Relaxed structures from a DFT study of Ni(Me-amd)2 adsorbed on Al/Ni-terminated NiAl(110) precovered with 21.9 Ni per nm²

They can include metastable forms and reference structures, such as a clean host or a free molecule. Learned potentials proposed many of the starting structures, and made any amorphous part.

A slab (Al56C8H18N4Ni93, net moment 3.7 μB), relaxed in rev-vdW-DF2 with the first 56 atoms held:
179
Lattice="14.112 0 0 -4.704 11.6418 0 0 0 27.5" pbc="T T F"
Ni 0 0 6
Ni 7.056 0 6
Al 4.704 0.832 6
Al 11.76 0.832 6
Ni 2.352 1.663 6
Ni 9.408 1.663 6
Al 0 2.495 6
Al 7.056 2.495 6
Ni 4.704 3.326 6
Ni 11.76 3.326 6
Al 2.352 4.158 6
Al 9.408 4.158 6
Ni 0 4.989 6
Ni 7.056 4.989 6
Al -2.352 5.821 6
Al 4.704 5.821 6
Ni 2.352 6.652 6
Ni 9.408 6.652 6
Al 0 7.484 6
Al 7.056 7.484 6
Ni -2.352 8.316 6
Ni 4.704 8.316 6
Al 2.352 9.147 6
Al 9.408 9.147 6
Ni 0 9.979 6
Ni 7.056 9.979 6
Al -2.352 10.81 6
Al 4.704 10.81 6
Ni 3.528 0 8.037
Ni 10.584 0 8.037
Al 1.176 0.832 8.037
Al 8.232 0.832 8.037
Ni 5.88 1.663 8.037
Ni 12.936 1.663 8.037
Al 3.528 2.495 8.037
Al 10.584 2.495 8.037
Ni 1.176 3.326 8.037
Ni 8.232 3.326 8.037
Al -1.176 4.158 8.037
Al 5.88 4.158 8.037
Ni 3.528 4.989 8.037
Ni 10.584 4.989 8.037
Al 1.176 5.821 8.037
Al 8.232 5.821 8.037
Ni -1.176 6.652 8.037
Ni 5.88 6.652 8.037
Al 3.528 7.484 8.037
Al 10.584 7.484 8.037
Ni 1.176 8.316 8.037
Ni 8.232 8.316 8.037
Al -1.176 9.147 8.037
Al 5.88 9.147 8.037
Ni -3.528 9.979 8.037
Ni 3.528 9.979 8.037
Al 1.176 10.81 8.037
Al 8.232 10.81 8.037
Al 7.024 2.457 10.046
Ni 4.716 3.339 10.007
Ni 11.75 3.335 10.001
Al 2.395 4.213 10.026
Al 9.422 4.182 10.014
Al -2.358 5.842 10.044
Al 7.043 7.472 10.049
Al -2.338 10.826 10.049
Al 4.714 10.822 10.04
Ni 0.022 -0.001 10.108
Ni 7.072 0.004 10.124
Al 4.722 0.829 10.055
Al 11.789 0.829 10.084
Ni 9.382 1.645 10.08
Ni 2.31 1.66 10.076
Al -0.053 2.437 10.063
Ni 0.029 4.992 10.073
Ni 7.079 5.004 10.076
Al 4.685 5.844 10.067
Ni 9.388 6.644 10.144
Ni 2.325 6.654 10.139
Al -0.018 7.47 10.054
Ni 4.729 8.351 10.127
Al 2.349 9.147 10.071
Al 9.414 9.137 10.07
Ni 7.027 9.949 10.097
Ni -0.025 9.951 10.124
Ni -2.333 8.348 10.153
Ni 1.183 3.36 11.813
Ni 8.231 3.338 11.85
Ni 3.549 0.025 11.983
Ni 10.576 0.018 11.988
Al 3.524 2.547 11.975
Al 10.575 2.491 12.007
Al -1.161 4.094 11.992
Al 5.903 4.168 12.009
Ni 10.629 4.941 11.993
Ni -1.201 6.644 12.002
Ni 5.872 6.657 12.009
Ni 1.136 8.207 11.995
Ni 8.194 8.203 11.994
Ni -3.498 10.105 11.991
Ni 3.563 10.097 11.986
Ni 5.83 1.656 12.128
Ni 3.555 5.044 12.131
Al 10.573 7.525 12.149
Al 3.526 7.567 12.113
Al 1.17 10.745 12.103
Al 8.22 10.707 12.054
Al 8.227 0.936 12.357
Al 1.228 1.015 12.398
Ni 12.852 1.517 12.396
Al 8.264 5.743 12.391
Al -1.187 9.149 12.438
Al 5.873 9.156 12.428
Al 1.133 5.696 12.457
Ni 0.027 3.225 13.935
Ni 11.763 3.332 13.897
Ni 4.7 3.369 13.893
Ni 2.316 3.473 13.903
Ni 7.07 3.306 13.985
Ni 9.379 3.408 13.963
Ni -2.351 11.108 14.037
Ni 9.427 11.328 13.96
Ni 3.477 1.451 14.073
Ni -1.13 5.27 14.071
Ni 5.918 5.298 14.139
Ni 2.301 7.116 14.078
Ni -0.008 7.269 14.067
Ni 7.06 7.297 14.082
Ni 4.697 11.089 14.071
Ni 2.377 11.194 14.079
Ni 7.055 11.192 14.104
Ni 10.545 1.435 14.167
Ni 4.728 7.237 14.167
Ni 9.363 7.239 14.175
Ni -2.325 7.263 14.186
Ni 3.507 9.131 14.177
Ni -3.546 9.198 14.199
Ni 1.181 9.211 14.181
Ni 8.241 9.28 14.152
Ni -0.018 11.149 14.153
Ni 10.586 5.315 14.345
Ni 5.851 1.451 14.597
Ni 3.571 5.277 14.619
Ni 8.269 1.448 14.721
Ni 8.197 5.282 14.716
Ni -1.172 9.21 14.778
Ni 5.893 9.213 14.76
Ni 1.284 1.431 15.021
Ni 12.875 1.486 14.963
Ni 1.124 5.228 14.99
H 10.867 4.115 16.739
N 13.348 1.621 16.794
N 1.425 2.089 16.831
Ni 0.036 3.382 16.817
C 0.541 1.024 16.865
N 0.826 5.171 16.915
H 3.355 2.86 17.066
H 9.485 10.595 17.113
N -1.292 4.702 17.17
H 3.24 1.11 17.335
C -0.431 5.669 17.299
H -0.002 7.756 17.263
H -2.906 10.982 17.291
H 2.872 5.084 17.385
H 11.009 5.78 17.361
C 2.725 2.071 17.495
C 11.407 4.757 17.455
C -3.921 11.339 17.509
H 12.106 0.115 17.639
H 11.413 1.75 17.585
H 2.126 6.66 17.702
H -1.694 7.36 17.67
C 12.335 1.185 17.765
C 1.963 5.571 17.758
C -0.649 7.052 17.807
H 11.207 4.386 18.476
H 2.6 2.243 18.579
H -4.05 11.405 18.605
H 12.678 1.365 18.8
H 1.801 5.282 18.813
H -0.405 7.112 18.882

A slab (Al56C8H18N4Ni93), relaxed in rev-vdW-DF2 with the first 56 atoms held:
179
Lattice="14.112 0 0 -4.704 11.6418 0 0 0 27.5" pbc="T T F"
Ni 0 0 6
Ni 7.056 0 6
Al 4.704 0.832 6
Al 11.76 0.832 6
Ni 2.352 1.663 6
Ni 9.408 1.663 6
Al 0 2.495 6
Al 7.056 2.495 6
Ni 4.704 3.326 6
Ni 11.76 3.326 6
Al 2.352 4.158 6
Al 9.408 4.158 6
Ni 0 4.989 6
Ni 7.056 4.989 6
Al -2.352 5.821 6
Al 4.704 5.821 6
Ni 2.352 6.652 6
Ni 9.408 6.652 6
Al 0 7.484 6
Al 7.056 7.484 6
Ni -2.352 8.316 6
Ni 4.704 8.316 6
Al 2.352 9.147 6
Al 9.408 9.147 6
Ni 0 9.979 6
Ni 7.056 9.979 6
Al -2.352 10.81 6
Al 4.704 10.81 6
Ni 3.528 0 8.037
Ni 10.584 0 8.037
Al 1.176 0.832 8.037
Al 8.232 0.832 8.037
Ni 5.88 1.663 8.037
Ni 12.936 1.663 8.037
Al 3.528 2.495 8.037
Al 10.584 2.495 8.037
Ni 1.176 3.326 8.037
Ni 8.232 3.326 8.037
Al -1.176 4.158 8.037
Al 5.88 4.158 8.037
Ni 3.528 4.989 8.037
Ni 10.584 4.989 8.037
Al 1.176 5.821 8.037
Al 8.232 5.821 8.037
Ni -1.176 6.652 8.037
Ni 5.88 6.652 8.037
Al 3.528 7.484 8.037
Al 10.584 7.484 8.037
Ni 1.176 8.316 8.037
Ni 8.232 8.316 8.037
Al -1.176 9.147 8.037
Al 5.88 9.147 8.037
Ni -3.528 9.979 8.037
Ni 3.528 9.979 8.037
Al 1.176 10.81 8.037
Al 8.232 10.81 8.037
Al 4.724 0.824 10.044
Al -0.06 2.423 10.043
Al 7.038 2.467 10.034
Ni 4.727 3.328 9.991
Ni 11.737 3.324 9.991
Al 2.412 4.229 10.043
Al 9.426 4.186 10.034
Al 11.74 5.828 10.044
Al -0.017 7.47 10.047
Al 7.04 7.468 10.047
Al -2.335 10.824 10.047
Al 4.72 10.826 10.047
Ni 7.083 0.015 10.142
Al 11.789 0.821 10.103
Ni 9.39 1.648 10.086
Ni 2.319 1.669 10.065
Ni 0.032 4.983 10.065
Ni 7.074 5.005 10.086
Al 4.675 5.831 10.103
Ni 9.381 6.638 10.142
Ni 2.333 6.667 10.115
Ni -2.334 8.343 10.138
Ni 4.733 8.349 10.11
Al 9.407 9.13 10.068
Al 2.353 9.164 10.068
Ni 7.027 9.945 10.11
Ni -0.018 9.951 10.138
Ni -4.685 11.628 10.115
Ni 1.176 3.326 11.778
Ni 8.232 3.326 11.863
Ni 3.572 0.014 11.97
Ni 10.581 0.005 12.019
Al 10.571 2.48 12.024
Al 3.525 2.594 11.965
Al -1.173 4.058 11.965
Al 5.893 4.172 12.024
Ni -1.22 6.638 11.97
Ni 5.883 6.647 12.019
Ni 1.147 8.217 11.981
Ni 8.183 8.188 11.998
Ni -3.499 10.077 11.981
Ni 3.577 10.106 11.998
Ni 5.821 1.7 12.061
Ni 10.643 4.952 12.062
Al 10.57 7.528 12.133
Al 3.539 7.607 12.084
Al 8.221 10.687 12.084
Al 1.19 10.766 12.133
Al 1.213 0.956 12.322
Al 1.139 5.696 12.322
Al 8.204 0.927 12.393
Al 8.26 5.726 12.392
Al -1.176 9.147 12.429
Al 5.88 9.147 12.44
Ni 12.826 1.468 12.467
Ni 3.637 5.184 12.466
Ni 0.024 3.196 13.854
Ni 11.764 3.3 13.91
Ni 4.7 3.352 13.91
Ni 2.328 3.456 13.854
Ni 3.523 1.404 14.017
Ni 7.078 3.279 13.99
Ni 9.386 3.373 13.99
Ni -1.171 5.247 14.017
Ni 2.327 6.998 13.994
Ni -0.018 7.234 14.002
Ni -2.334 11.059 14.002
Ni 9.433 11.296 13.994
Ni 7.041 7.25 14.095
Ni 9.355 7.188 14.146
Ni 4.719 11.044 14.095
Ni 2.405 11.106 14.146
Ni 10.567 1.404 14.198
Ni 5.898 5.248 14.198
Ni 4.679 7.115 14.169
Ni -2.345 7.217 14.174
Ni 1.202 9.135 14.189
Ni 3.528 9.053 14.17
Ni -3.553 9.159 14.188
Ni 8.232 9.24 14.17
Ni -0.007 11.076 14.174
Ni 7.081 11.178 14.169
Ni 5.882 1.386 14.469
Ni 10.582 5.265 14.47
Ni 8.279 1.405 14.728
Ni 8.185 5.247 14.728
Ni 1.342 1.435 14.842
Ni 1.01 5.217 14.842
Ni -1.176 9.147 14.773
Ni 5.88 9.147 14.766
Ni 12.976 1.508 15.11
Ni 3.488 5.144 15.109
Ni 1.176 3.326 16.614
N 1.14 1.395 16.738
N -0.689 2.664 16.691
N 3.041 3.988 16.691
N 1.212 5.257 16.738
C -0.266 1.367 16.941
H 4.466 2.473 16.881
H 11.999 4.179 16.88
C 2.618 5.285 16.941
H 3.033 0.652 17.231
H -0.681 5.999 17.231
H 0.615 7.206 17.31
H -2.967 11.087 17.309
C 12.314 3.273 17.417
C 4.151 3.38 17.418
C 1.989 0.497 17.523
H 11.444 2.6 17.466
H 5.021 4.053 17.466
C 0.363 6.154 17.523
H 2.974 7.288 17.605
H 8.786 11.006 17.606
H 12.092 0.444 17.76
H 4.372 6.209 17.759
C 13.183 0.388 17.858
C 3.281 6.264 17.857
H 3.839 3.113 18.444
H 12.626 3.541 18.443
H 1.874 0.687 18.605
H 0.478 5.964 18.605
H 13.454 0.589 18.912
H 3.01 6.064 18.911

A slab (Al56C8H18N4Ni93, net moment 5.1 μB), relaxed in rev-vdW-DF2 with the first 56 atoms held:
179
Lattice="14.112 0 0 -4.704 11.6418 0 0 0 27.5" pbc="T T F"
Ni 0 0 6
Ni 7.056 0 6
Al 4.704 0.832 6
Al 11.76 0.832 6
Ni 2.352 1.663 6
Ni 9.408 1.663 6
Al 0 2.495 6
Al 7.056 2.495 6
Ni 4.704 3.326 6
Ni 11.76 3.326 6
Al 2.352 4.158 6
Al 9.408 4.158 6
Ni 0 4.989 6
Ni 7.056 4.989 6
Al -2.352 5.821 6
Al 4.704 5.821 6
Ni 2.352 6.652 6
Ni 9.408 6.652 6
Al 0 7.484 6
Al 7.056 7.484 6
Ni -2.352 8.316 6
Ni 4.704 8.316 6
Al 2.352 9.147 6
Al 9.408 9.147 6
Ni 0 9.979 6
Ni 7.056 9.979 6
Al -2.352 10.81 6
Al 4.704 10.81 6
Ni 3.528 0 8.037
Ni 10.584 0 8.037
Al 1.176 0.832 8.037
Al 8.232 0.832 8.037
Ni 5.88 1.663 8.037
Ni 12.936 1.663 8.037
Al 3.528 2.495 8.037
Al 10.584 2.495 8.037
Ni 1.176 3.326 8.037
Ni 8.232 3.326 8.037
Al -1.176 4.158 8.037
Al 5.88 4.158 8.037
Ni 3.528 4.989 8.037
Ni 10.584 4.989 8.037
Al 1.176 5.821 8.037
Al 8.232 5.821 8.037
Ni -1.176 6.652 8.037
Ni 5.88 6.652 8.037
Al 3.528 7.484 8.037
Al 10.584 7.484 8.037
Ni 1.176 8.316 8.037
Ni 8.232 8.316 8.037
Al -1.176 9.147 8.037
Al 5.88 9.147 8.037
Ni -3.528 9.979 8.037
Ni 3.528 9.979 8.037
Al 1.176 10.81 8.037
Al 8.232 10.81 8.037
Al -0.033 2.453 10.046
Ni 4.696 3.337 9.996
Ni 11.772 3.337 10.005
Al 2.373 4.189 10.023
Al 9.45 4.208 10.022
Al -0.013 7.471 10.049
Al -2.342 10.82 10.04
Al 4.72 10.824 10.047
Ni 0.016 0 10.124
Al 4.736 0.828 10.083
Al 11.778 0.825 10.058
Ni 2.327 1.647 10.075
Ni 9.367 1.656 10.074
Al 7.003 2.434 10.06
Ni 0.027 5.002 10.075
Ni 7.084 4.989 10.072
Al 4.695 5.841 10.05
Al 11.744 5.843 10.063
Ni 2.333 6.645 10.144
Ni 9.382 6.649 10.141
Al 7.041 7.467 10.053
Ni -2.328 8.348 10.131
Ni 4.727 8.347 10.146
Al 2.359 9.137 10.071
Al 9.405 9.141 10.072
Ni -0.026 9.949 10.102
Ni 7.032 9.948 10.123
Ni 2.375 11.638 10.111
Ni 1.174 3.334 11.848
Ni 8.24 3.354 11.807
Ni 3.527 0.012 11.983
Ni 10.599 0.017 11.99
Al 3.518 2.506 11.99
Al 10.583 2.534 11.972
Al 5.895 4.093 11.987
Al -1.152 4.161 12.005
Ni 3.578 4.965 12.037
Ni 5.863 6.641 12.004
Ni -1.187 6.654 12.009
Ni 1.138 8.202 11.994
Ni 8.191 8.196 12
Ni -3.494 10.088 11.986
Ni 3.568 10.105 11.993
Ni 12.892 1.644 12.137
Ni 10.612 5.027 12.111
Al 3.523 7.537 12.139
Al 10.581 7.555 12.121
Al 1.176 10.703 12.065
Al 8.226 10.737 12.101
Al 1.181 0.929 12.348
Al 8.27 0.996 12.379
Ni 5.784 1.514 12.403
Al 1.2 5.738 12.392
Al 5.873 9.146 12.436
Al -1.181 9.153 12.428
Al 8.198 5.687 12.466
Ni 7.078 3.211 13.924
Ni 4.706 3.33 13.892
Ni 11.765 3.36 13.887
Ni 9.377 3.454 13.892
Ni 0.018 3.301 13.984
Ni 2.327 3.413 13.961
Ni 2.373 11.317 13.993
Ni 3.478 1.427 14.109
Ni 10.55 1.445 14.077
Ni -1.135 5.294 14.133
Ni 5.937 5.259 14.072
Ni 9.354 7.116 14.094
Ni 0.006 7.292 14.081
Ni 7.051 7.257 14.081
Ni -2.359 11.078 14.066
Ni 4.699 11.113 14.056
Ni -0.005 11.178 14.1
Ni 9.433 11.192 14.073
Ni -2.326 7.234 14.174
Ni 2.314 7.216 14.151
Ni 4.734 7.246 14.179
Ni -3.552 9.126 14.182
Ni 3.516 9.185 14.198
Ni 8.235 9.206 14.181
Ni 1.193 9.268 14.159
Ni 7.039 11.141 14.153
Ni 3.545 5.297 14.433
Ni 12.911 1.446 14.615
Ni 10.623 5.27 14.582
Ni 1.216 1.445 14.711
Ni 1.14 5.276 14.726
Ni -1.164 9.205 14.762
Ni 5.883 9.199 14.773
Ni 5.809 1.47 14.948
Ni 8.339 1.489 14.947
Ni 8.18 5.21 14.999
H 4.066 4.823 16.624
Ni 7.064 3.139 16.797
N 5.925 1.502 16.851
N 8.203 1.494 16.87
N 8.155 4.764 16.889
H 10.264 1.838 16.969
H 3.901 2.009 16.953
H 10.171 4.262 17.176
N 6.024 4.66 17.34
C 7.037 5.481 17.352
H 7.972 7.403 17.407
H 6.2 7.452 17.428
H 4.29 0.422 17.643
C 7.064 1.193 17.553
C 9.483 1.371 17.58
C 4.637 1.464 17.558
C 4.645 5.001 17.56
H 9.741 0.305 17.69
C 9.398 4.87 17.664
H 9.758 5.912 17.687
H 4.517 6.056 17.845
C 7.078 6.904 17.801
H 4.209 4.36 18.342
H 9.458 1.848 18.574
H 4.699 1.921 18.559
H 9.252 4.518 18.702
H 2.871 11.174 18.767
C 7.08 0.512 18.883
H 7.085 6.966 18.903
H 6.07 0.341 19.266
H 7.651 1.082 19.629

A slab (Al56C8H18N4Ni93, net moment 6.1 μB), relaxed in rev-vdW-DF2 with the first 56 atoms held:
179
Lattice="14.112 0 0 -4.704 11.6418 0 0 0 27.5" pbc="T T F"
Ni 0 0 6
Ni 7.056 0 6
Al 4.704 0.832 6
Al 11.76 0.832 6
Ni 2.352 1.663 6
Ni 9.408 1.663 6
Al 0 2.495 6
Al 7.056 2.495 6
Ni 4.704 3.326 6
Ni 11.76 3.326 6
Al 2.352 4.158 6
Al 9.408 4.158 6
Ni 0 4.989 6
Ni 7.056 4.989 6
Al -2.352 5.821 6
Al 4.704 5.821 6
Ni 2.352 6.652 6
Ni 9.408 6.652 6
Al 0 7.484 6
Al 7.056 7.484 6
Ni -2.352 8.316 6
Ni 4.704 8.316 6
Al 2.352 9.147 6
Al 9.408 9.147 6
Ni 0 9.979 6
Ni 7.056 9.979 6
Al -2.352 10.81 6
Al 4.704 10.81 6
Ni 3.528 0 8.037
Ni 10.584 0 8.037
Al 1.176 0.832 8.037
Al 8.232 0.832 8.037
Ni 5.88 1.663 8.037
Ni 12.936 1.663 8.037
Al 3.528 2.495 8.037
Al 10.584 2.495 8.037
Ni 1.176 3.326 8.037
Ni 8.232 3.326 8.037
Al -1.176 4.158 8.037
Al 5.88 4.158 8.037
Ni 3.528 4.989 8.037
Ni 10.584 4.989 8.037
Al 1.176 5.821 8.037
Al 8.232 5.821 8.037
Ni -1.176 6.652 8.037
Ni 5.88 6.652 8.037
Al 3.528 7.484 8.037
Al 10.584 7.484 8.037
Ni 1.176 8.316 8.037
Ni 8.232 8.316 8.037
Al -1.176 9.147 8.037
Al 5.88 9.147 8.037
Ni -3.528 9.979 8.037
Ni 3.528 9.979 8.037
Al 1.176 10.81 8.037
Al 8.232 10.81 8.037
Al 7.035 2.454 10.022
Ni 4.706 3.321 10.007
Ni 11.766 3.335 10.009
Al 2.379 4.195 10.048
Al -0.003 7.467 10.025
Al 7.039 7.472 10.04
Al -2.33 10.826 10.045
Al 4.714 10.828 10.047
Ni 0.027 0 10.101
Al 4.715 0.811 10.051
Al 11.795 0.837 10.091
Ni 2.305 1.656 10.07
Ni 9.403 1.663 10.082
Al -0.063 2.442 10.071
Al 9.451 4.205 10.059
Ni 0.013 4.985 10.09
Ni 7.091 5 10.072
Al 4.686 5.83 10.058
Al 11.734 5.824 10.071
Ni 2.333 6.638 10.123
Ni 9.384 6.647 10.116
Ni 4.73 8.349 10.116
Ni -2.323 8.352 10.095
Al 2.349 9.141 10.075
Al 9.409 9.145 10.057
Ni -0.018 9.944 10.139
Ni 7.029 9.957 10.105
Ni 2.366 11.637 10.138
Ni 1.148 3.303 11.845
Ni 8.231 3.308 11.844
Ni -1.15 6.641 11.943
Ni 10.591 0.024 11.986
Al 3.512 2.507 11.98
Al 10.595 2.549 12.009
Al 5.896 4.141 11.987
Ni 5.87 6.643 11.991
Ni 1.133 8.158 11.99
Ni 8.203 8.19 11.97
Ni -3.486 10.09 11.977
Ni 3.561 10.077 11.991
Ni -1.144 11.627 12.002
Ni 5.845 1.666 12.052
Al -1.166 4.182 12.073
Ni 3.573 5.021 12.129
Al 3.538 7.551 12.092
Al 10.604 7.565 12.062
Al 1.179 10.738 12.143
Al 8.238 10.723 12.057
Ni 10.626 5.069 12.221
Al 1.226 0.94 12.37
Al 8.224 0.903 12.355
Ni 12.881 1.587 12.424
Al 1.182 5.637 12.447
Al 8.196 5.699 12.372
Al -1.167 9.133 12.418
Al 5.888 9.152 12.401
Ni 4.711 3.3 13.873
Ni 2.332 3.412 13.908
Ni 11.767 3.444 13.936
Ni 7.074 3.254 13.963
Ni 0.011 3.357 13.997
Ni 9.382 3.418 13.972
Ni 2.329 7.053 14.041
Ni 9.383 7.06 14.021
Ni 9.447 11.254 13.985
Ni 3.478 1.369 14.087
Ni 10.579 1.435 14.09
Ni 5.922 5.247 14.102
Ni -2.325 6.997 14.082
Ni -0.015 7.023 14.059
Ni 7.072 7.246 14.064
Ni -3.504 9.033 14.122
Ni 8.279 9.198 14.13
Ni -2.357 11.014 14.067
Ni 2.376 11.077 14.146
Ni 4.713 11.059 14.068
Ni 7.065 11.134 14.088
Ni 4.743 7.188 14.151
Ni 1.145 9.07 14.177
Ni 3.517 9.072 14.168
Ni -0.04 11.022 14.2
Ni 5.859 1.353 14.469
Ni 3.607 5.22 14.602
Ni 8.279 1.4 14.675
Ni -1.199 9.009 14.736
Ni 5.906 9.163 14.729
Ni 8.148 5.228 14.794
Ni 10.538 5.212 14.83
Ni 1.27 1.482 14.92
Ni 12.865 1.451 14.955
Ni -1.194 5.165 15.117
Ni 1.256 5.229 15.135
C 13.512 0.921 16.812
N 0.729 1.452 16.755
N 12.679 2.021 16.804
Ni 0.007 3.258 16.812
N 1.45 4.488 16.919
N -0.71 5.066 16.943
C 0.62 5.591 17.015
H 9.16 10.461 17.022
H 10.797 2.891 17.069
H 3.332 3.595 17.106
H 10.803 1.124 17.231
H 7.464 10.939 17.207
H 0.28 7.677 17.323
C 8.497 11.238 17.429
H 2.68 1.41 17.527
C 11.373 2.039 17.454
H 3.321 5.338 17.458
H 1.978 7.19 17.455
H -2.828 11.471 17.512
C 2.751 4.401 17.573
C 1.722 0.904 17.692
C 0.949 6.884 17.686
H 11.479 5.015 17.781
H -1.864 6.616 17.831
C -1.681 5.535 17.941
H 11.498 2.137 18.547
H 8.629 11.281 18.526
H 2.62 4.186 18.648
H 1.403 1.057 18.739
H 0.84 6.802 18.784
H -1.319 5.329 18.964

A slab (Al56Ni92, net moment 5.9 μB), relaxed in rev-vdW-DF2 with the first 56 atoms held:
148
Lattice="14.112 0 0 -4.704 11.6418 0 0 0 27.5" pbc="T T F"
Ni 0 0 6
Ni 7.056 0 6
Al 4.704 0.832 6
Al 11.76 0.832 6
Ni 2.352 1.663 6
Ni 9.408 1.663 6
Al 0 2.495 6
Al 7.056 2.495 6
Ni 4.704 3.326 6
Ni 11.76 3.326 6
Al 2.352 4.158 6
Al 9.408 4.158 6
Ni 0 4.989 6
Ni 7.056 4.989 6
Al -2.352 5.821 6
Al 4.704 5.821 6
Ni 2.352 6.652 6
Ni 9.408 6.652 6
Al 0 7.484 6
Al 7.056 7.484 6
Ni -2.352 8.316 6
Ni 4.704 8.316 6
Al 2.352 9.147 6
Al 9.408 9.147 6
Ni 0 9.979 6
Ni 7.056 9.979 6
Al -2.352 10.81 6
Al 4.704 10.81 6
Ni 3.528 0 8.037
Ni 10.584 0 8.037
Al 1.176 0.832 8.037
Al 8.232 0.832 8.037
Ni 5.88 1.663 8.037
Ni 12.936 1.663 8.037
Al 3.528 2.495 8.037
Al 10.584 2.495 8.037
Ni 1.176 3.326 8.037
Ni 8.232 3.326 8.037
Al -1.176 4.158 8.037
Al 5.88 4.158 8.037
Ni 3.528 4.989 8.037
Ni 10.584 4.989 8.037
Al 1.176 5.821 8.037
Al 8.232 5.821 8.037
Ni -1.176 6.652 8.037
Ni 5.88 6.652 8.037
Al 3.528 7.484 8.037
Al 10.584 7.484 8.037
Ni 1.176 8.316 8.037
Ni 8.232 8.316 8.037
Al -1.176 9.147 8.037
Al 5.88 9.147 8.037
Ni -3.528 9.979 8.037
Ni 3.528 9.979 8.037
Al 1.176 10.81 8.037
Al 8.232 10.81 8.037
Al -0.034 2.455 10.04
Al 7.021 2.455 10.041
Ni 4.704 3.325 10.013
Ni 11.76 3.325 10.013
Al 2.388 4.2 10.045
Al 9.444 4.201 10.045
Al -0.016 7.471 10.046
Al 7.04 7.471 10.046
Al -2.337 10.824 10.047
Al 4.719 10.824 10.047
Ni 0.021 0.004 10.127
Ni 7.077 0.004 10.127
Al 4.721 0.82 10.06
Al 11.777 0.82 10.06
Ni 2.324 1.657 10.076
Ni 9.379 1.657 10.076
Ni 0.027 4.998 10.076
Ni 7.083 4.998 10.076
Al 4.683 5.83 10.062
Al 11.739 5.83 10.062
Ni 2.329 6.65 10.124
Ni 9.385 6.651 10.124
Ni -2.327 8.346 10.119
Ni 4.729 8.346 10.119
Al 2.351 9.148 10.063
Al 9.407 9.149 10.063
Ni -0.026 9.949 10.122
Ni 7.03 9.949 10.123
Ni 1.176 3.325 11.846
Ni 8.232 3.326 11.846
Ni 3.542 0.01 11.997
Ni 10.599 0.011 11.997
Al 3.511 2.512 12.002
Al 10.567 2.512 12.002
Al -1.163 4.141 12.001
Al 5.893 4.14 12
Ni -1.191 6.639 11.995
Ni 5.864 6.638 11.995
Ni 1.14 8.211 11.982
Ni 8.197 8.213 11.982
Ni -3.493 10.083 11.984
Ni 3.563 10.082 11.983
Ni 5.839 1.64 12.125
Ni 12.895 1.642 12.123
Ni 3.568 5.022 12.147
Ni 10.624 5.023 12.147
Al 3.53 7.557 12.092
Al 10.586 7.557 12.091
Al 1.175 10.742 12.099
Al 8.231 10.743 12.099
Al 1.183 0.923 12.364
Al 8.239 0.924 12.363
Al 1.162 5.724 12.359
Al 8.218 5.725 12.356
Al -1.175 9.147 12.43
Al 5.881 9.147 12.43
Ni 4.703 3.323 13.897
Ni 11.759 3.323 13.896
Ni 0.019 3.257 13.964
Ni 7.074 3.256 13.964
Ni 2.335 3.388 13.969
Ni 9.39 3.388 13.969
Ni 3.499 1.393 14.123
Ni 10.555 1.393 14.122
Ni -1.147 5.248 14.125
Ni 5.909 5.248 14.124
Ni 2.319 7.113 14.063
Ni 9.375 7.113 14.061
Ni -2.338 7.183 14.141
Ni -0.002 7.233 14.059
Ni 4.718 7.184 14.141
Ni 7.054 7.234 14.058
Ni -2.35 11.047 14.063
Ni 4.706 11.048 14.062
Ni -0.016 11.093 14.147
Ni 7.04 11.093 14.147
Ni 2.387 11.159 14.076
Ni 9.444 11.158 14.077
Ni -3.539 9.099 14.169
Ni 3.517 9.1 14.169
Ni 1.188 9.176 14.173
Ni 8.244 9.176 14.174
Ni 5.86 1.404 14.594
Ni 12.917 1.403 14.59
Ni 3.55 5.234 14.629
Ni 10.605 5.233 14.629
Ni 1.228 1.415 14.725
Ni 8.284 1.415 14.725
Ni 1.123 5.226 14.728
Ni 8.178 5.226 14.726
Ni -1.178 9.138 14.768
Ni 5.878 9.138 14.767
